Relaxed surfaces of B2Pd15 (P3)

Miller indices refer to the conventional cell with roughly a = 4.9 Å, c = 11.6 Å. A slab's termination, or an adsorbate's site, needn't be the most stable one. Unless it was free, the lattice is the bulk crystal's, which may come from another functional.

A (0001) slab (B2Pd15, net moment 1.6 μB), relaxed in RPBE with the first 8 atoms held:
17
Lattice="4.9656 0 0 -2.4828 4.3003 0 0 0 23.8567" pbc="T T F"
Pd 0.792 1.431 5.911
Pd -1.639 2.899 5.911
Pd 0.848 4.27 5.911
B 2.483 1.433 7.064
Pd 1.622 0.006 8.392
Pd 4.149 1.402 8.392
Pd 1.677 2.893 8.392
B 0 2.867 9.699
Pd 3.325 0.03 10.875
Pd 0.846 1.405 10.875
Pd 3.277 2.865 10.875
Pd 0 0 13.169
Pd 2.483 1.433 13.179
Pd 0 2.867 13.184
Pd 1.652 0.008 15.454
Pd 4.133 1.427 15.454
Pd 1.663 2.865 15.454

A (0001) slab with H added as an adsorbate (B6HPd45, net moment 4.6 μB), relaxed in RPBE with the first 24 atoms held:
52
Lattice="0 8.6007 0 -7.4484 4.3003 0 0 0 23.8567" pbc="T T F"
Pd -1.639 2.899 5.911
Pd -4.118 4.27 5.911
Pd -6.657 5.732 5.911
Pd -1.691 5.732 5.911
Pd -4.122 7.2 5.911
Pd -6.601 8.571 5.911
Pd -1.635 8.571 5.911
Pd -4.174 10.032 5.911
Pd -6.605 11.5 5.911
B -2.483 1.433 7.064
B -4.966 5.734 7.064
B 0 5.734 7.064
Pd -0.816 1.402 8.392
Pd -3.289 2.893 8.392
Pd -5.826 4.306 8.392
Pd -0.861 4.306 8.392
Pd -3.299 5.702 8.392
Pd -5.771 7.193 8.392
Pd -0.806 7.193 8.392
Pd -3.344 8.607 8.392
Pd -5.782 10.002 8.392
B -4.966 2.867 9.699
B 0 2.867 9.699
B -2.483 7.167 9.699
Pd -1.689 2.864 10.88
Pd -4.125 4.329 10.881
Pd -6.605 5.707 10.881
Pd -1.64 5.704 10.879
Pd -4.173 7.162 10.877
Pd -6.61 8.629 10.882
Pd -1.646 8.633 10.879
Pd -4.119 10.008 10.88
Pd -6.657 11.462 10.859
Pd -2.479 1.434 13.19
Pd -0.002 2.866 13.194
Pd -2.479 4.3 13.182
Pd -4.966 5.733 13.18
Pd -2.484 7.168 13.184
Pd -4.965 8.602 13.17
Pd -7.446 10.04 13.183
Pd -4.973 11.465 13.184
Pd -7.447 12.892 13.171
Pd -0.82 1.41 15.486
Pd -3.327 2.865 15.487
Pd -5.795 4.305 15.451
Pd -0.821 4.32 15.49
Pd -3.326 5.744 15.454
Pd -5.77 7.165 15.453
Pd -0.82 7.163 15.454
Pd -3.321 8.593 15.455
Pd -5.8 10.029 15.455
H -1.65 2.865 16.184

A (0001) slab with H added as an adsorbate (B6HPd45, net moment 4.6 μB), relaxed in RPBE with the first 24 atoms held:
52
Lattice="0 8.6007 0 -7.4484 4.3003 0 0 0 23.8567" pbc="T T F"
Pd -1.639 2.899 5.911
Pd -4.118 4.27 5.911
Pd -6.657 5.732 5.911
Pd -1.691 5.732 5.911
Pd -4.122 7.2 5.911
Pd -6.601 8.571 5.911
Pd -1.635 8.571 5.911
Pd -4.174 10.032 5.911
Pd -6.605 11.5 5.911
B -2.483 1.433 7.064
B -4.966 5.734 7.064
B 0 5.734 7.064
Pd -0.816 1.402 8.392
Pd -3.289 2.893 8.392
Pd -5.826 4.306 8.392
Pd -0.861 4.306 8.392
Pd -3.299 5.702 8.392
Pd -5.771 7.193 8.392
Pd -0.806 7.193 8.392
Pd -3.344 8.607 8.392
Pd -5.782 10.002 8.392
B -4.966 2.867 9.699
B 0 2.867 9.699
B -2.483 7.167 9.699
Pd -1.688 2.863 10.88
Pd -4.125 4.331 10.88
Pd -6.605 5.705 10.881
Pd -1.636 5.707 10.88
Pd -4.172 7.162 10.871
Pd -6.609 8.633 10.871
Pd -1.638 8.629 10.881
Pd -4.116 10.008 10.871
Pd -6.653 11.468 10.881
Pd 0 0 13.188
Pd -2.483 1.434 13.183
Pd -4.961 2.866 13.189
Pd -0.002 2.871 13.189
Pd -2.483 4.3 13.174
Pd -4.965 5.734 13.183
Pd 0 5.733 13.183
Pd -2.486 7.163 13.189
Pd -4.966 8.601 13.16
Pd -5.778 7.174 15.444
Pd -3.324 8.611 15.444
Pd -5.795 10.017 15.444
Pd -0.843 1.448 15.503
Pd -3.3 2.868 15.46
Pd -5.773 4.306 15.503
Pd -0.833 4.309 15.46
Pd -3.315 5.724 15.46
Pd -0.833 7.147 15.503
H 0 0 16.181

A (0001) slab with O added as an adsorbate (B6OPd45), relaxed in RPBE with the first 24 atoms held:
52
Lattice="0 8.6007 0 -7.4484 4.3003 0 0 0 23.8567" pbc="T T F"
Pd -1.639 2.899 5.911
Pd -4.118 4.27 5.911
Pd -6.657 5.732 5.911
Pd -1.691 5.732 5.911
Pd -4.122 7.2 5.911
Pd -6.601 8.571 5.911
Pd -1.635 8.571 5.911
Pd -4.174 10.032 5.911
Pd -6.605 11.5 5.911
B -2.483 1.433 7.064
B -4.966 5.734 7.064
B 0 5.734 7.064
Pd -0.816 1.402 8.392
Pd -3.289 2.893 8.392
Pd -5.826 4.306 8.392
Pd -0.861 4.306 8.392
Pd -3.299 5.702 8.392
Pd -5.771 7.193 8.392
Pd -0.806 7.193 8.392
Pd -3.344 8.607 8.392
Pd -5.782 10.002 8.392
B -4.966 2.867 9.699
B 0 2.867 9.699
B -2.483 7.167 9.699
Pd -1.685 2.864 10.882
Pd -4.122 4.324 10.876
Pd -6.604 5.702 10.873
Pd -1.632 5.706 10.872
Pd -4.172 7.161 10.867
Pd -6.608 8.631 10.875
Pd -1.638 8.628 10.874
Pd -4.118 10.009 10.875
Pd -6.65 11.461 10.874
Pd -4.946 2.859 13.222
Pd -7.446 4.301 13.205
Pd -2.476 4.301 13.159
Pd -4.964 5.726 13.163
Pd -7.442 7.162 13.171
Pd -2.47 7.164 13.166
Pd -4.961 8.602 13.154
Pd -7.445 10.018 13.22
Pd -2.474 10.027 13.168
Pd -3.318 5.751 15.425
Pd -5.755 7.163 15.423
Pd -3.315 8.577 15.427
Pd -0.789 1.376 15.515
Pd -3.351 2.862 15.507
Pd -5.782 4.301 15.465
Pd -0.795 4.34 15.512
Pd -0.813 7.16 15.468
Pd -5.785 10.025 15.471
O -1.646 2.856 16.554

A (0001) slab with O added as an adsorbate (B6OPd45), relaxed in RPBE with the first 24 atoms held:
52
Lattice="0 8.6007 0 -7.4484 4.3003 0 0 0 23.8567" pbc="T T F"
Pd -1.639 2.899 5.911
Pd -4.118 4.27 5.911
Pd -6.657 5.732 5.911
Pd -1.691 5.732 5.911
Pd -4.122 7.2 5.911
Pd -6.601 8.571 5.911
Pd -1.635 8.571 5.911
Pd -4.174 10.032 5.911
Pd -6.605 11.5 5.911
B -2.483 1.433 7.064
B -4.966 5.734 7.064
B 0 5.734 7.064
Pd -0.816 1.402 8.392
Pd -3.289 2.893 8.392
Pd -5.826 4.306 8.392
Pd -0.861 4.306 8.392
Pd -3.299 5.702 8.392
Pd -5.771 7.193 8.392
Pd -0.806 7.193 8.392
Pd -3.344 8.607 8.392
Pd -5.782 10.002 8.392
B -4.966 2.867 9.699
B 0 2.867 9.699
B -2.483 7.167 9.699
Pd -1.685 2.862 10.883
Pd -4.127 4.328 10.883
Pd -6.61 5.709 10.886
Pd -1.636 5.71 10.883
Pd -4.171 7.161 10.871
Pd -6.61 8.633 10.871
Pd -1.639 8.622 10.886
Pd -4.116 10.008 10.871
Pd -6.648 11.471 10.886
Pd -4.966 8.601 13.146
Pd 0 0 13.189
Pd -2.477 1.434 13.197
Pd -4.964 2.868 13.202
Pd -0.002 2.868 13.202
Pd -2.483 4.3 13.162
Pd -4.968 5.728 13.197
Pd -0.004 5.738 13.197
Pd -2.483 7.165 13.202
Pd -5.771 7.191 15.447
Pd -3.343 8.608 15.447
Pd -5.784 10.003 15.447
Pd -3.299 2.882 15.462
Pd -0.847 4.303 15.462
Pd -3.303 5.716 15.462
Pd -0.873 1.496 15.56
Pd -5.717 4.308 15.56
Pd -0.859 7.097 15.56
O 0 0 16.546
